Relaxed structures: Fm-3m SrF2(110) on Fddd Sc2Te3(001)

2 cells of SrF2(110) on 1 of Sc2Te3(001), with [1-12] along [110]; the film is strained by +1.2% and +1.2% in the plane and −1.0% along its normal. The learned potential PET-MAD placed the film on the substrate, for up to three pairs of terminations. DFT then relaxed up to 6 Å on each side of the interface, with the rest of the substrate held and the rest of the film rigid, and the same atoms of each slab alone.

The strained slab of Fm-3m SrF2(110) alone (36 F and 18 Sr atoms), relaxed in r2SCAN+rVV10:
54
Lattice="7.1562 0 0 2.3884 6.7459 0 0 0 30.24" pbc="T T F"
F 0.277 0.131 7.067
F 2.844 1.942 7.064
F 5.051 3.506 7.068
F 7.617 5.317 7.065
Sr 5.138 1.037 7.199
Sr 2.754 4.409 7.199
Sr 1.558 1.039 8.984
Sr 6.331 4.412 8.986
F 3.932 0.188 9.082
F 6.345 1.892 9.083
F 1.548 3.559 9.083
F 3.961 5.264 9.082
F 0.359 0.193 11.067
Sr 5.135 1.039 11.1
F 2.759 1.888 11.066
F 5.132 3.567 11.065
Sr 2.753 4.413 11.1
F 7.531 5.261 11.066
F 3.933 0.192 13.099
Sr 1.557 1.041 13.099
F 6.339 1.89 13.099
F 1.549 3.565 13.099
Sr 6.329 4.414 13.099
F 3.955 5.263 13.099
F 0.354 0.192 15.121
Sr 5.135 1.041 15.121
F 2.76 1.89 15.12
F 5.127 3.565 15.121
Sr 2.751 4.414 15.121
F 7.533 5.263 15.12
F 3.933 0.192 17.142
Sr 1.557 1.041 17.142
F 6.339 1.89 17.142
F 1.549 3.565 17.142
Sr 6.329 4.414 17.142
F 3.955 5.263 17.142
Sr 5.135 1.042 19.142
Sr 2.751 4.415 19.142
F 0.362 0.194 19.178
F 2.759 1.888 19.179
F 5.134 3.567 19.178
F 7.532 5.261 19.179
F 3.931 0.186 21.159
F 6.343 1.889 21.157
F 1.547 3.559 21.159
F 3.959 5.262 21.157
Sr 1.558 1.038 21.252
Sr 6.33 4.411 21.252
Sr 5.137 1.036 23.044
Sr 2.753 4.409 23.044
F 0.278 0.132 23.172
F 2.845 1.944 23.177
F 5.051 3.505 23.172
F 7.617 5.317 23.177
